Relaxed structures from a DFT study of these cases:
- a (100) superlattice of rutile TiO2 and SnO2; 2 and 1 cation planes in turn, stress-free
- rutile SnO2; stress-free

They can include metastable forms, forms that only their symmetry keeps from distorting, and reference structures, such as a clean host or a free molecule. Many lattices were held, and may come from another functional. Learned potentials proposed many of the starting structures, and made any amorphous part.

A crystal, started in the rutile structure (SnTi2O6), loosely relaxed in PBEsol with the lattice free:
{"group": "P2_1/c", "cell": {"a": 3.035, "b": 13.992, "c": 5.557, "beta": 123.02}, "sites": [["O", "4e", 0.2969, 0.0694, 0.7965], ["O", "4e", 0.3007, 0.7325, 0.8013], ["O", "4e", 0.3156, 0.1059, 0.3154], ["Sn", "2a", 0, 0, 0], ["Ti", "4e", 0.0366, 0.6699, 0.997]]}

A crystal, started in the rutile structure (24 O, 4 Sn and 8 Ti atoms), loosely relaxed in PBEsol with the lattice free:
36
Lattice="-0.0001 4.6591 0.0016 0.0005 0.002 6.0661 13.9903 -0.0004 0.0012" pbc="T T T"
Ti 9.297 0.02 0.077
Ti 0.061 4.655 0.098
Ti 7.058 2.35 1.397
O 8.422 0.929 1.493
O 13.156 0.87 1.495
O 3.71 0.958 1.492
Sn 11.674 2.339 1.497
O 0.938 3.743 1.493
O 5.652 3.72 1.495
O 10.191 3.808 1.496
Ti 2.303 2.325 1.613
Sn 4.681 0.01 3.009
O 1.427 1.414 3.008
O 10.703 1.391 3.012
O 6.164 1.479 3.011
O 3.199 3.2 3.01
O 7.932 3.259 3.012
O 12.645 3.288 3.011
Ti 9.297 0.021 3.11
Ti 0.061 4.656 3.132
Ti 7.058 2.351 4.43
O 8.423 0.93 4.526
O 13.156 0.871 4.528
O 3.71 0.959 4.526
Sn 11.674 2.34 4.53
O 0.938 3.744 4.526
O 5.652 3.721 4.528
O 10.191 3.809 4.529
Ti 2.303 2.326 4.646
Sn 4.682 0.011 6.043
O 1.427 1.415 6.042
O 10.703 1.392 6.045
O 6.164 1.48 6.044
O 3.199 3.201 6.043
O 7.933 3.26 6.045
O 12.645 3.289 6.044

A crystal, started in the rutile structure (SnTi2O6), relaxed in PBEsol with the lattice free:
{"group": "Pnn2", "cell": {"a": 4.659, "b": 13.992, "c": 3.035}, "sites": [["O", "4c", 0.1847, 0.1059, 0.5076], ["O", "4c", 0.1987, 0.7674, 0.5083], ["O", "4c", 0.2035, 0.4306, 0.5079], ["Sn", "2b", 0, 0.5, 0.0073], ["Ti", "4c", 0.0031, 0.8301, 0.9677]]}

A crystal, started in the rutile structure (SnTi2O6), relaxed in r2SCAN+rVV10 with the lattice free:
{"group": "Pnn2", "cell": {"a": 4.644, "b": 13.944, "c": 3.035}, "sites": [["O", "4c", 0.1859, 0.1056, 0.5046], ["O", "4c", 0.1975, 0.7676, 0.5048], ["O", "4c", 0.2035, 0.4309, 0.505], ["Sn", "2b", 0, 0.5, 0.0046], ["Ti", "4c", 0.0019, 0.8303, 0.9784]]}

A crystal, started in the rutile structure (SnTi2O6), relaxed in LDA with the lattice free:
{"group": "Pnn2", "cell": {"a": 4.616, "b": 13.863, "c": 3.006}, "sites": [["O", "4c", 0.1857, 0.106, 0.5023], ["O", "4c", 0.196, 0.7675, 0.5025], ["O", "4c", 0.2047, 0.4304, 0.5029], ["Sn", "2b", 0, 0.5, 0.0026], ["Ti", "4c", 0.0011, 0.8299, 0.9861]]}
